Relaxed structures: P-3m1 BaMg2P2(0001) on P-421m BaSe3(100)

2 cells of BaMg2P2(0001) on 1 of BaSe3(100), with [11-20] along [001]; the film is strained by −2.8% and −3.0% in the plane and +1.6% along its normal. The learned potential PET-MAD placed the film on the substrate, for up to three pairs of terminations. DFT then relaxed up to 6 Å on each side of the interface, with the rest of the substrate held and the rest of the film rigid, and the same atoms of each slab alone.

The interface (13 Ba, 12 Mg, 12 P and 21 Se atoms), relaxed in r2SCAN+rVV10:
58
Lattice="4.2286 0 0 0 7.3075 0 0 0 61.44" pbc="T T F"
Se 2.107 2.006 6.928
Se 0.778 3.45 8.226
Ba 0.023 0.088 8.629
Se 2.08 4.957 9.622
Se 2.173 1.46 10.708
Ba 0.017 3.712 12.023
Se 3.495 0.042 12.105
Se 2.172 5.91 13.449
Se 2.056 2.256 14.308
Ba 0 0 15.705
Se 0.724 3.654 15.705
Se 2.056 5.051 17.103
Se 2.172 1.397 17.962
Se 3.504 0 19.359
Ba 0 3.654 19.359
Se 2.172 5.91 20.756
Se 2.056 2.256 21.615
Ba 0 0 23.013
Se 0.724 3.654 23.013
Se 2.056 5.051 24.41
Se 2.172 1.397 25.269
Se 3.504 7.262 26.594
Ba 0.01 3.61 26.667
Se 2.247 5.82 28.035
Se 2.055 2.547 29.038
Ba 0.058 0.306 29.885
Se 1.172 3.241 31.32
Se 2.268 6.744 32.216
Mg 2.881 4.367 32.987
Mg 0.888 1.574 33.393
P 2.995 0.391 34.2
P 0.734 3.892 34.313
Ba 0.821 6.283 36.291
Ba 2.882 2.644 36.364
P 0.78 1.407 38.465
P 2.894 5.061 38.465
Mg 2.894 0.192 39.243
Mg 0.78 3.846 39.243
Mg 0.778 1.409 41.107
Mg 2.893 5.063 41.107
P 2.893 0.192 41.885
P 0.778 3.846 41.885
Ba 2.893 2.627 44.025
Ba 0.779 6.281 44.025
P 0.78 1.407 46.165
P 2.894 5.061 46.165
Mg 2.894 0.192 46.943
Mg 0.78 3.846 46.943
Mg 0.778 1.409 48.807
Mg 2.893 5.063 48.807
P 2.893 0.192 49.585
P 0.778 3.846 49.585
Ba 2.895 2.627 51.709
Ba 0.78 6.281 51.709
P 0.777 1.412 53.917
P 2.891 5.066 53.917
Mg 2.89 0.196 54.527
Mg 0.776 3.849 54.527

The strained slab of P-3m1 BaMg2P2(0001) alone (6 Ba, 12 Mg and 12 P atoms), relaxed in r2SCAN+rVV10:
30
Lattice="4.2286 0 0 0 7.3075 0 0 0 34.56" pbc="T T F"
Mg 0.77 1.398 6.765
Mg 2.885 5.051 6.765
P 2.885 0.181 7.381
P 0.77 3.836 7.381
Ba 2.884 2.617 9.577
Ba 0.772 6.271 9.576
P 0.772 1.4 11.719
P 2.886 5.054 11.719
Mg 2.886 0.184 12.497
Mg 0.772 3.838 12.497
Mg 0.77 1.401 14.361
Mg 2.884 5.055 14.361
P 2.884 0.185 15.139
P 0.77 3.838 15.139
Ba 2.885 2.62 17.279
Ba 0.771 6.273 17.279
P 0.772 1.4 19.419
P 2.886 5.054 19.419
Mg 2.886 0.184 20.197
Mg 0.772 3.838 20.197
Mg 0.77 1.401 22.061
Mg 2.884 5.055 22.061
P 2.884 0.185 22.839
P 0.77 3.838 22.839
Ba 2.886 2.62 24.963
Ba 0.772 6.273 24.963
P 0.769 1.405 27.171
P 2.883 5.058 27.171
Mg 2.882 0.188 27.781
Mg 0.768 3.842 27.781
